Relaxed structures: InOCl on GeS

In the stack, the two sheets are strained by up to about 3% to share a cell.

The stack (Cl22Ge20In22O22S20), relaxed in r2SCAN+rVV10:
106
Lattice="11.4521 0 0 -2.2146 14.019 0 0 0 25.4798" pbc="T T F"
Ge 9.072 1.09 6.999
Ge 0.834 2.495 7.003
Ge 4.046 3.894 6.988
Ge 7.265 5.3 6.994
Ge -0.977 6.697 7.006
Ge 2.238 8.101 6.98
Ge 5.456 9.506 6.996
Ge 8.665 10.902 7.004
Ge 0.429 12.309 6.989
Ge 3.643 13.709 6.998
S 11.321 0.311 7.296
S 3.083 1.712 7.298
S 6.3 3.114 7.261
S 9.513 4.516 7.305
S 1.273 5.918 7.292
S 4.492 7.321 7.255
S 7.704 8.722 7.308
S -0.536 10.125 7.289
S 2.68 11.527 7.28
S 5.894 12.928 7.291
S 5.6 0.311 9.316
S 8.807 1.712 9.317
S 0.575 3.117 9.322
S 3.794 4.511 9.302
S 6.997 5.916 9.313
S 10.217 7.323 9.327
S 1.988 8.711 9.289
S 5.192 10.123 9.316
S 8.406 11.525 9.323
S 0.174 12.922 9.304
Ge 3.35 1.088 9.609
Ge 6.552 2.511 9.577
Ge 9.774 3.891 9.616
Ge 1.548 5.304 9.603
Ge 4.741 6.706 9.569
Ge 7.962 8.097 9.621
Ge -0.258 9.506 9.598
Ge 2.939 10.897 9.591
Ge 6.153 12.315 9.605
Ge -2.074 13.707 9.605
Cl 10.094 0.811 12.882
Cl 6.779 2.067 12.898
Cl 3.448 3.357 12.881
Cl 0.121 4.624 12.888
Cl 8.256 5.906 12.877
Cl 4.938 7.188 12.905
Cl 1.6 8.452 12.884
Cl 9.722 9.729 12.886
Cl 6.406 10.992 12.884
Cl 3.086 12.295 12.891
Cl -0.247 13.551 12.883
In 0.306 0.172 14.681
In 8.44 1.442 14.691
In 5.107 2.72 14.687
In 1.789 3.992 14.684
In 9.911 5.267 14.683
In 6.596 6.541 14.688
In 3.264 7.818 14.692
In -0.061 9.091 14.682
In 8.068 10.363 14.687
In 4.742 11.642 14.684
In 1.42 12.914 14.687
O 4.371 0.809 15.305
O 1.048 2.082 15.306
O 9.175 3.356 15.308
O 5.851 4.63 15.305
O 2.527 5.904 15.304
O -0.799 7.179 15.303
O 7.331 8.453 15.308
O 4.003 9.73 15.304
O 0.68 11.002 15.303
O 8.806 12.278 15.303
O 5.483 13.55 15.308
O 6.773 2.082 16.05
O 0.125 4.631 16.046
O 8.253 5.903 16.048
O 1.602 8.454 16.047
O 9.733 9.728 16.049
O 6.405 11.002 16.045
O -0.244 13.552 16.044
O 10.101 0.806 16.05
O 3.449 3.356 16.05
O 4.927 7.179 16.054
O 3.08 12.278 16.05
In 6.034 0.171 16.669
In 2.708 1.444 16.67
In 10.839 2.719 16.668
In 7.513 3.991 16.671
In 4.189 5.268 16.67
In 0.864 6.542 16.666
In 8.993 7.815 16.668
In 5.667 9.091 16.669
In 2.34 10.366 16.669
In -0.984 11.642 16.665
In 7.145 12.912 16.669
Cl 4.373 0.811 18.466
Cl 1.049 2.084 18.467
Cl 9.176 3.353 18.467
Cl 5.852 4.629 18.467
Cl 2.527 5.908 18.465
Cl -0.801 7.178 18.465
Cl 7.33 8.451 18.467
Cl 4.003 9.728 18.464
Cl 0.678 11.006 18.465
Cl 8.81 12.278 18.466
Cl 5.483 13.55 18.467
